Relaxed structures from a DFT study of an O vacancy near the interface of amorphous ZrO2 on amorphous Al2O3

They can include metastable forms and reference structures, such as a clean host or a free molecule. Learned potentials proposed many of the starting structures, and made any amorphous part.

A reaction's end (Al52H2O157Zr40, charge +2), relaxed in r2SCAN:
251
Lattice="11 0 0 0 11 0 0 0 23.5601" pbc="T T T"
O 0.691 4.496 0.131
Zr 0.011 6.543 0.15
Al 3.283 7.118 0.07
Zr 4.607 2.247 0.413
Zr 1.103 9.449 0.36
O 9.599 3.081 0.511
O 3.721 5.396 0.549
O 7.053 7.229 0.515
O 2.307 0.134 0.567
Zr 8.114 1.785 0.811
O 10.079 8.269 1.044
Zr 4.47 9.971 1.026
Zr 8.026 8.879 1.06
O 1.637 7.538 1.293
O 4.363 7.759 1.411
O 8.567 10.924 1.443
O 7.439 4.969 1.574
O 0.839 1.916 1.657
O 6.297 9.785 1.761
Zr 5.356 5.781 1.856
O 4.336 1.067 1.988
O 4.998 3.665 2
Zr -0.001 3.776 2.137
O 10.21 5.843 2.113
O 0.765 9.794 2.385
O 6.972 1.621 2.619
Zr 2.083 0.572 2.749
O 3.341 9.854 2.712
O 1.635 4.292 3.03
Zr 10.661 8.032 3.037
O 8.506 8.921 3.118
Zr 2.973 7.913 3.233
Zr 8.307 5.335 3.36
O 3.949 6.137 3.37
O 6.667 6.69 3.379
Zr 7.434 10.765 3.393
Zr 5.177 2.384 3.577
O 9.496 3.575 3.564
O 1.262 7.019 3.929
O 3.32 1.546 4.132
O 6.962 3.934 4.222
O 9.036 0.705 4.265
O 9.409 6.948 4.397
O 0.971 0.735 4.452
O 6.09 9.596 4.49
Zr 2.652 4.982 4.558
O 4.404 3.907 4.699
Zr 7.477 7.93 4.883
O 10.955 8.954 4.947
Zr 8.366 2.509 5.024
O 6.438 1.503 5.206
O 3.451 8.392 5.16
Zr 10.432 10.803 5.517
O 1.796 3.386 5.616
O 7.53 5.995 5.739
O 8.547 9.575 5.685
Zr 2.331 1.41 5.951
Zr 5.838 4.756 5.968
Zr 10.924 7.133 6.036
Zr 4.788 9.467 6.127
O 1.611 5.895 6.159
O 10.087 2.006 6.284
O 10.197 5.163 6.283
O 4.133 0.433 6.395
O 4.188 5.931 6.44
O 7.699 3.469 6.725
O 6.506 8.332 6.698
O 1.306 10.852 6.769
O 4.872 3.299 7.214
Zr 0.741 4.108 7.184
Zr 5.815 1.47 7.349
O 1.118 8.084 7.444
Zr 8.506 5.248 7.536
O 7.834 0.824 7.574
Zr 2.895 6.889 7.622
Zr 7.848 9.724 7.568
O 9.952 10.47 7.604
O 9.42 7.299 7.691
O 1.638 2.324 7.92
O 6.434 5.366 7.995
O 3.784 8.733 7.965
O 5.855 10.402 7.955
Zr 9.593 1.624 8.236
O 10.033 3.737 8.439
Zr 0.768 9.864 8.438
O 1.541 5.464 8.546
Zr 5.133 4.27 9.036
O 4.154 1.09 9.094
O 6.273 2.461 9.166
H 6.144 7.795 9.285
O 4.073 6.106 9.435
O 0.057 0.769 9.528
O 8.381 9.254 9.502
Zr 4.306 10.069 9.466
O 8.605 5.574 9.579
Zr 2.212 1.8 9.822
O 3.237 3.663 9.784
O 2.238 10.475 9.763
Zr 9.507 7.421 9.887
O 5.821 8.314 10.037
O 8.965 2.15 10.128
O 0.082 8.733 10.077
O 2.274 7.402 10.428
Zr 2.088 5.285 10.47
O 0.848 3.637 10.636
Zr 9.613 4.045 10.608
O 5.826 10.803 10.78
Zr 5.494 1.78 10.878
O 5.608 4.017 11.061
O 10.695 6.037 11.075
Zr 4.287 7.259 11.146
Zr 7.411 9.645 11.263
O 3.743 9.154 11.391
Zr 10.215 0.873 11.457
O 3.636 1.636 11.487
O 8.388 7.759 11.562
Zr 1.538 8.991 11.627
O 1.262 1.408 11.805
O 8.217 0.371 11.947
O 8.286 4.404 12.15
O 3.273 5.859 12.227
O 10.183 2.734 12.283
H 6.133 6.697 12.327
O 10.901 10.091 12.321
Al 0.887 3.168 12.398
Al 6.621 4.049 12.434
O 6.419 2.25 12.852
Al 10.813 6.278 12.858
Al 2.717 1.223 12.956
O 1.15 7.475 13.035
Al 7.567 7.277 13.141
O 0.727 4.794 13.191
O 7.042 9.07 13.182
O 2.104 10.446 13.384
Al 8.139 1.37 13.517
O 2.218 2.895 13.568
O 9.154 6.303 13.668
O 4.233 0.651 13.823
Al 2.773 6.569 13.836
O 9.812 0.76 13.866
O 6.671 4.706 14.049
O 3.592 8.184 14.056
Al 0.3 10.678 14.082
Al 8.475 4.615 14.203
Al 5.587 1.575 14.384
Al 3.586 10.006 14.418
O 8.625 2.849 14.453
O 6.994 0.506 14.614
O 4.401 5.902 14.653
Al 6.862 9.737 14.824
Al 1.534 4.072 14.864
O 6.8 7.292 14.907
O 0.851 1.192 15.078
Al 10.216 2.132 15.103
Al 4.934 7.568 15.176
Al 5.437 4.686 15.314
O 1.961 5.815 15.263
O 5.192 9.492 15.383
O 10.796 9.642 15.408
O 5.228 2.901 15.495
O 10.81 3.854 15.462
O 8.204 9.213 15.834
O 3.011 10.731 15.938
O 8.433 5.223 15.981
Al 8.193 7.353 16.12
Al 2.178 1.299 16.242
O 2.373 3.163 16.182
O 9.967 7.097 16.39
O 9.614 1.23 16.501
Al 10.231 5.202 16.626
Al 9.316 10.428 16.563
Al 0.054 8.462 16.7
O 4.337 7.408 16.839
Al 2.24 6.241 17.009
O 5.858 4.911 17.064
O 5.243 0.779 17.213
Al 4.329 10.31 17.16
Al 5.481 2.446 17.274
O 1.626 7.917 17.337
O 7.228 2.851 17.509
Al 7.643 4.65 17.515
O 0.699 5.501 17.546
O 7.348 7.183 17.69
Al 8.486 1.662 17.757
O 10.337 9.698 17.827
O 8.007 10.98 17.818
O 2.466 1.517 17.945
Al 2.527 3.363 17.972
Al 5.607 7.659 18.015
O 9.557 4.359 18.103
O 3.185 5.174 18.07
O 5.556 9.398 18.187
O 2.985 10.066 18.398
O 4.396 3.155 18.565
Al 4.895 4.986 18.636
Al 2.134 8.653 18.876
Al 6.929 10.206 18.932
O 1.144 3.535 19.13
Al 0.131 5.039 19.227
O 9.094 2.058 19.33
O 7.592 5.106 19.253
O 5.304 6.597 19.363
Al 10.678 10.37 19.434
Al 2.658 0.49 19.462
Al 7.995 6.936 19.47
O 9.729 6.829 19.656
O 7.659 8.812 19.73
O 0.833 0.625 19.754
Al 8.79 3.833 19.786
O 0.675 8.977 19.837
O 1.115 6.229 20.166
O 3.042 7.907 20.161
O 6.672 0.42 20.269
Al 0.968 2.302 20.39
O 5.318 4.429 20.439
O 2.724 1.995 20.471
Al 3.951 3.208 20.581
Al 10.998 7.541 20.595
O 9.418 10.777 20.572
Al 8.233 1.276 20.726
O 10.239 4.231 20.735
O 3.721 10.624 20.77
Al 2.676 6.301 21.005
O 7.822 3.044 21.081
Al 5.685 6.071 21.18
O 7.253 6.922 21.204
O 2.959 4.519 21.347
Al 5.25 0.276 21.446
Al 7.22 8.66 21.434
Al 3.94 8.868 21.385
O 5.039 2.218 21.598
O 5.64 9.351 21.709
Al 6.349 3.454 21.85
O 4.299 6.946 21.945
O 0.407 2.393 22.093
O 0.045 8.062 22.3
Al 9.495 10.609 22.321
O 8.421 0.986 22.499
Al 10.31 3.839 22.541
O 6.319 5.056 22.61
O 8.378 9.271 22.61
O 1.927 6.345 22.663
O 9.381 5.492 22.936
O 3.082 8.911 23.043
Al 2.459 4.535 23.113
O 0.028 10.945 23.08
O 5.09 0.348 23.227
O 2.724 2.762 23.433
Al 1.24 1.514 23.479
O 6.558 2.695 23.513
Al 7.709 5.697 23.492

A reaction's end (Al52H2O157Zr40, charge +2), relaxed in r2SCAN:
251
Lattice="11 0 0 0 11 0 0 0 23.5601" pbc="T T T"
O 0.692 4.499 0.129
Al 3.275 7.122 0.079
Zr 0.008 6.544 0.152
Zr 4.609 2.246 0.414
Zr 1.101 9.452 0.358
O 9.601 3.083 0.512
O 7.054 7.235 0.505
O 2.305 0.133 0.568
O 3.715 5.399 0.55
Zr 8.117 1.785 0.822
O 10.071 8.272 1.038
Zr 4.461 9.973 1.037
Zr 8.019 8.888 1.062
O 1.634 7.54 1.293
O 4.357 7.762 1.417
O 8.566 10.923 1.439
O 7.435 4.972 1.578
O 0.84 1.922 1.655
O 6.291 9.791 1.766
Zr 5.351 5.778 1.857
O 4.331 1.062 1.986
O 4.993 3.659 1.997
Zr 10.997 3.782 2.138
O 10.207 5.846 2.108
O 0.752 9.801 2.377
O 6.965 1.615 2.616
O 3.328 9.85 2.722
Zr 2.069 0.57 2.753
O 1.635 4.304 3.02
Zr 10.647 8.046 3.029
O 8.495 8.926 3.119
Zr 2.967 7.912 3.251
Zr 8.301 5.336 3.37
O 3.94 6.135 3.369
O 6.652 6.689 3.372
Zr 7.413 10.762 3.41
Zr 5.172 2.368 3.574
O 9.494 3.579 3.567
O 1.241 7.038 3.938
O 3.319 1.523 4.136
O 6.953 3.923 4.212
O 9.028 0.705 4.252
O 0.956 0.734 4.445
O 9.403 6.951 4.386
O 6.06 9.589 4.487
Zr 2.66 4.964 4.56
O 4.398 3.886 4.688
Zr 7.464 7.931 4.874
O 10.93 8.961 4.939
Zr 8.357 2.504 5.017
O 6.435 1.486 5.196
O 3.428 8.377 5.19
Zr 10.407 10.804 5.52
O 1.783 3.365 5.596
O 7.541 5.979 5.704
O 8.515 9.584 5.687
Zr 2.323 1.392 5.949
Zr 5.833 4.759 5.943
Zr 10.933 7.128 6.003
O 1.599 5.877 6.138
Zr 4.781 9.447 6.152
O 10.076 1.992 6.287
O 10.186 5.176 6.284
O 4.126 0.416 6.41
O 4.173 5.92 6.388
O 7.715 3.455 6.72
O 6.493 8.311 6.675
O 1.277 10.843 6.75
O 4.882 3.304 7.195
Zr 0.726 4.086 7.161
Zr 5.808 1.461 7.355
O 1.101 8.07 7.426
Zr 8.501 5.245 7.531
O 7.811 0.789 7.581
Zr 2.887 6.886 7.592
Zr 7.832 9.666 7.592
O 9.928 10.452 7.604
O 9.375 7.318 7.713
O 1.653 2.318 7.907
O 6.439 5.371 7.946
O 3.79 8.712 8.008
O 5.853 10.377 7.971
Zr 9.55 1.613 8.236
O 10.035 3.723 8.43
Zr 0.751 9.855 8.421
O 1.541 5.417 8.519
Zr 5.162 4.29 9.004
O 4.18 1.119 9.081
O 6.286 2.488 9.139
O 4.027 6.078 9.333
O 0.015 0.761 9.521
Zr 4.335 10.098 9.492
O 8.608 5.55 9.581
O 8.375 9.251 9.553
O 2.235 10.538 9.663
Zr 2.194 1.773 9.806
O 3.292 3.64 9.81
Zr 9.466 7.414 9.886
O 8.938 2.168 10.128
O 0.035 8.741 10.068
O 2.221 7.403 10.307
O 5.776 8.44 10.325
Zr 2.115 5.257 10.429
O 0.874 3.607 10.615
Zr 9.646 4.03 10.593
Zr 5.441 1.854 10.847
O 5.814 10.915 10.817
Zr 4.203 7.359 10.942
O 5.697 4.079 11.048
O 10.714 6.038 11.06
Zr 7.29 9.587 11.242
O 3.555 9.227 11.376
Zr 10.173 0.838 11.45
O 3.598 1.618 11.476
O 8.324 7.676 11.61
Zr 1.482 8.977 11.613
O 1.242 1.36 11.799
O 8.211 0.355 11.954
H 6.207 6.687 12.031
O 8.366 4.454 12.189
O 3.338 5.944 12.164
O 10.194 2.717 12.265
Al 0.907 3.118 12.376
Al 6.714 4.004 12.421
O 10.876 10.066 12.35
H 5.769 6.457 12.613
O 6.425 2.252 12.835
Al 10.914 6.244 12.828
Al 2.709 1.18 12.944
O 1.21 7.462 13.018
O 0.808 4.764 13.148
Al 7.949 7.476 13.34
O 7.175 9.114 13.258
O 2.087 10.447 13.423
Al 8.149 1.36 13.501
O 2.226 2.845 13.566
O 9.324 6.334 13.729
O 4.247 0.637 13.81
Al 2.85 6.594 13.797
O 9.816 0.758 13.882
O 6.715 4.722 14.014
O 3.628 8.213 14.082
Al 0.303 10.682 14.093
Al 8.526 4.622 14.193
Al 5.584 1.596 14.359
O 8.638 2.853 14.439
Al 3.589 10.014 14.425
O 7.002 0.557 14.642
O 4.503 5.952 14.587
Al 1.571 4.063 14.836
O 6.915 7.273 14.889
Al 6.895 9.812 14.872
O 0.845 1.189 15.109
Al 10.222 2.136 15.101
O 2.047 5.805 15.226
Al 4.983 7.607 15.181
Al 5.491 4.706 15.29
O 10.828 3.875 15.424
O 5.24 9.495 15.396
O 10.8 9.638 15.418
O 5.24 2.926 15.473
O 8.224 9.228 15.87
O 3.039 10.743 15.948
O 8.463 5.221 15.98
Al 2.187 1.304 16.246
O 2.387 3.163 16.176
Al 8.217 7.375 16.197
O 9.979 7.111 16.438
O 9.622 1.247 16.51
Al 10.252 5.199 16.617
Al 9.352 10.445 16.581
Al 0.078 8.472 16.718
O 4.38 7.401 16.83
O 5.886 4.92 17.049
Al 2.269 6.24 16.985
O 5.266 0.794 17.205
Al 4.34 10.336 17.181
Al 5.495 2.462 17.254
O 1.654 7.917 17.333
O 7.242 2.855 17.497
Al 7.669 4.641 17.508
O 0.73 5.497 17.518
O 7.345 7.2 17.72
Al 8.49 1.665 17.765
O 10.371 9.715 17.84
O 8.026 10.98 17.833
O 2.488 1.523 17.947
Al 2.55 3.37 17.965
Al 5.607 7.676 18.04
O 9.586 4.364 18.101
O 3.211 5.18 18.052
O 5.562 9.415 18.206
O 2.991 10.073 18.404
O 4.418 3.164 18.552
Al 4.918 4.989 18.629
Al 2.147 8.654 18.881
Al 6.947 10.211 18.951
O 1.168 3.543 19.123
Al 0.154 5.043 19.213
O 7.61 5.106 19.243
O 9.096 2.07 19.335
O 5.307 6.597 19.371
Al 2.668 0.5 19.47
Al 8.004 6.934 19.489
Al 10.696 10.38 19.453
O 9.738 6.835 19.658
O 7.67 8.814 19.745
O 0.846 0.64 19.759
Al 8.81 3.843 19.792
O 0.69 8.982 19.845
O 1.133 6.24 20.148
O 3.059 7.913 20.161
O 6.683 0.431 20.276
Al 0.982 2.32 20.393
O 5.335 4.429 20.438
O 2.738 2.007 20.471
Al 3.966 3.216 20.585
Al 0.009 7.543 20.597
O 9.428 10.788 20.578
Al 8.243 1.287 20.735
O 10.265 4.237 20.73
O 3.728 10.631 20.775
Al 2.687 6.308 21.007
O 7.845 3.061 21.097
Al 5.684 6.069 21.192
O 7.255 6.916 21.207
O 2.971 4.527 21.346
Al 7.223 8.655 21.446
Al 3.945 8.874 21.393
Al 5.259 0.28 21.452
O 5.052 2.221 21.599
O 5.646 9.354 21.706
Al 6.362 3.454 21.86
O 4.302 6.949 21.951
O 0.412 2.398 22.093
O 0.046 8.063 22.3
Al 9.494 10.614 22.329
O 8.422 0.991 22.504
Al 10.313 3.841 22.542
O 6.316 5.056 22.62
O 8.38 9.274 22.612
O 1.925 6.348 22.658
O 9.379 5.49 22.932
O 3.082 8.913 23.044
Al 2.46 4.538 23.113
O 0.03 10.95 23.078
O 5.088 0.345 23.23
O 2.728 2.764 23.428
Al 1.242 1.517 23.48
O 6.563 2.693 23.519
Al 7.711 5.698 23.499

A reaction's end (Al52H2O157Zr40, charge +2), relaxed in r2SCAN:
251
Lattice="11 0 0 0 11 0 0 0 23.5601" pbc="T T T"
O 0.682 4.505 0.135
Al 3.268 7.132 0.092
Zr 10.999 6.553 0.16
Zr 4.604 2.249 0.417
Zr 1.091 9.466 0.367
O 9.586 3.09 0.521
O 7.037 7.227 0.521
O 2.297 0.146 0.566
O 3.711 5.41 0.558
Zr 8.11 1.779 0.815
O 10.062 8.285 1.035
Zr 4.464 9.979 1.046
Zr 8.006 8.893 1.053
O 1.616 7.553 1.308
O 4.352 7.773 1.426
O 8.572 10.919 1.42
O 7.432 4.973 1.589
O 0.833 1.932 1.657
O 6.292 9.8 1.77
Zr 5.357 5.791 1.862
O 4.329 1.066 1.987
O 4.996 3.664 1.996
Zr 10.996 3.789 2.143
O 10.201 5.856 2.108
O 0.741 9.826 2.376
O 6.966 1.607 2.606
O 3.319 9.86 2.725
Zr 2.081 0.591 2.752
O 1.634 4.311 3.026
Zr 10.648 8.062 3.023
O 8.498 8.925 3.107
Zr 2.973 7.925 3.269
Zr 8.306 5.346 3.379
O 3.947 6.147 3.376
O 6.653 6.7 3.378
Zr 7.438 10.764 3.43
Zr 5.194 2.379 3.574
O 9.505 3.601 3.577
O 1.244 7.05 3.951
O 3.339 1.545 4.133
O 9.072 0.734 4.209
O 6.959 3.92 4.207
O 0.984 0.764 4.446
O 9.417 6.966 4.386
O 6.063 9.59 4.476
Zr 2.67 4.97 4.559
O 4.412 3.902 4.689
Zr 7.479 7.941 4.87
O 10.939 8.979 4.932
Zr 8.379 2.509 5.013
O 6.475 1.474 5.188
O 3.448 8.389 5.196
Zr 10.434 10.831 5.499
O 1.804 3.385 5.611
O 8.507 9.652 5.638
O 7.565 5.977 5.683
Zr 5.853 4.768 5.942
Zr 2.361 1.418 5.952
Zr 10.974 7.141 5.987
O 1.647 5.896 6.149
Zr 4.802 9.47 6.154
O 10.092 1.992 6.271
O 10.233 5.185 6.285
O 4.166 0.445 6.405
O 4.211 5.933 6.43
O 7.741 3.464 6.713
O 6.521 8.329 6.667
O 1.34 10.853 6.737
O 4.905 3.303 7.186
Zr 0.771 4.119 7.189
Zr 5.84 1.473 7.367
O 1.128 8.087 7.422
Zr 8.528 5.253 7.512
O 7.846 0.814 7.587
Zr 2.924 6.915 7.617
O 9.391 7.341 7.645
Zr 7.86 9.699 7.562
O 9.98 10.466 7.571
O 1.668 2.326 7.915
O 6.472 5.372 7.935
O 3.802 8.754 7.995
O 5.882 10.395 7.975
Zr 9.601 1.617 8.225
O 10.069 3.733 8.431
Zr 0.816 9.886 8.41
O 1.567 5.472 8.537
Zr 5.171 4.312 8.993
O 4.195 1.112 9.111
O 6.303 2.512 9.151
O 4.096 6.109 9.386
O 0.063 0.761 9.515
O 8.449 9.318 9.492
Zr 4.378 10.075 9.529
O 8.646 5.572 9.556
O 2.274 10.508 9.747
Zr 2.23 1.798 9.819
O 3.293 3.667 9.765
Zr 9.562 7.444 9.801
O 0.13 8.735 10.033
O 8.977 2.169 10.112
O 5.828 8.473 10.265
Zr 2.154 5.293 10.45
O 2.331 7.42 10.353
O 0.896 3.637 10.63
Zr 9.641 4.045 10.585
O 5.838 10.936 10.844
Zr 5.465 1.876 10.858
O 5.651 4.112 11.041
O 10.736 6.027 11.033
Zr 4.366 7.318 11.047
Zr 7.355 9.611 11.184
Zr 10.206 0.847 11.441
O 3.615 1.701 11.503
O 8.514 7.79 11.482
O 3.664 9.181 11.457
Zr 1.557 8.985 11.592
O 1.255 1.392 11.806
O 8.224 0.378 11.943
O 8.309 4.431 12.217
O 3.324 5.916 12.205
O 10.187 2.736 12.263
H 6.339 6.568 12.348
O 10.918 10.082 12.313
Al 0.897 3.153 12.383
Al 6.616 4.152 12.447
Al 10.844 6.266 12.804
Al 2.71 1.208 12.949
O 6.401 2.335 12.853
Al 7.757 7.289 12.987
O 1.159 7.459 12.999
O 0.75 4.789 13.184
O 7.159 9.002 13.176
O 2.097 10.463 13.434
Al 8.162 1.38 13.475
O 2.203 2.87 13.589
O 9.207 6.316 13.662
O 4.249 0.632 13.79
Al 2.722 6.579 13.783
O 9.832 0.76 13.861
O 3.479 8.181 14.145
Al 0.305 10.667 14.074
Al 8.539 4.576 14.181
O 6.669 4.697 14.153
Al 5.59 1.586 14.313
Al 3.599 10.008 14.422
O 8.634 2.827 14.464
O 6.995 0.524 14.576
H 6.699 6.163 14.641
O 4.431 5.889 14.656
Al 6.893 9.77 14.745
Al 1.533 4.072 14.857
O 6.829 7.127 14.89
O 0.849 1.169 15.127
Al 10.225 2.105 15.111
Al 4.817 7.581 15.196
O 1.982 5.809 15.253
O 5.253 9.405 15.266
Al 5.332 4.582 15.365
O 10.775 9.627 15.4
O 5.187 2.803 15.54
O 10.805 3.85 15.451
O 8.171 9.156 15.8
O 8.458 5.234 15.972
O 3.112 10.78 15.963
O 2.377 3.176 16.191
Al 8.247 7.33 16.153
Al 2.189 1.317 16.252
O 9.998 7.093 16.411
O 9.601 1.199 16.494
Al 9.299 10.394 16.547
Al 10.255 5.191 16.63
Al 0.071 8.468 16.702
O 4.286 7.368 16.857
Al 2.271 6.248 17.005
O 5.842 4.876 17.066
Al 5.489 2.409 17.338
O 1.629 7.917 17.348
Al 4.263 10.368 17.301
O 5.301 0.737 17.465
O 7.236 2.836 17.489
Al 7.646 4.633 17.497
O 0.723 5.495 17.543
Al 8.476 1.629 17.748
O 7.321 7.166 17.665
O 10.328 9.69 17.821
O 7.987 10.947 17.787
O 2.489 1.522 17.957
Al 2.528 3.374 17.985
Al 5.579 7.632 18.013
O 9.564 4.359 18.099
O 3.195 5.166 18.076
O 5.487 9.357 18.185
O 2.897 10.079 18.436
O 4.396 3.152 18.593
Al 4.901 4.967 18.666
Al 2.091 8.638 18.908
Al 6.854 10.23 18.895
O 1.14 3.537 19.128
Al 0.132 5.04 19.225
O 7.578 5.093 19.231
O 9.077 2.044 19.318
O 5.3 6.585 19.368
Al 10.652 10.375 19.433
Al 2.616 0.509 19.504
Al 7.962 6.934 19.465
O 9.697 6.833 19.65
O 7.6 8.819 19.687
O 0.795 0.648 19.752
Al 8.782 3.824 19.777
O 0.636 8.979 19.852
O 1.095 6.241 20.17
O 3.028 7.911 20.173
O 6.653 0.419 20.265
Al 0.93 2.326 20.404
O 2.688 2.009 20.5
O 5.302 4.433 20.464
Al 3.928 3.212 20.61
Al 10.958 7.539 20.605
O 9.391 10.768 20.569
Al 8.214 1.268 20.722
O 10.236 4.214 20.727
O 3.701 10.633 20.777
Al 2.657 6.311 21.023
O 7.803 3.04 21.062
Al 5.674 6.077 21.204
O 7.237 6.934 21.191
O 2.938 4.531 21.357
Al 7.203 8.678 21.404
Al 3.925 8.873 21.4
Al 5.237 0.279 21.452
O 5.026 2.218 21.604
O 5.623 9.358 21.699
Al 6.343 3.454 21.857
O 4.287 6.953 21.954
O 0.389 2.402 22.109
O 0.02 8.059 22.302
Al 9.479 10.609 22.323
O 8.414 0.994 22.491
Al 10.297 3.846 22.554
O 6.324 5.059 22.616
O 8.355 9.273 22.594
O 1.915 6.359 22.677
O 9.372 5.493 22.93
Al 2.45 4.547 23.13
O 3.071 8.918 23.053
O 0.021 10.948 23.064
O 5.082 0.345 23.231
O 2.721 2.774 23.436
Al 1.235 1.526 23.483
O 6.555 2.694 23.511
Al 7.708 5.696 23.513
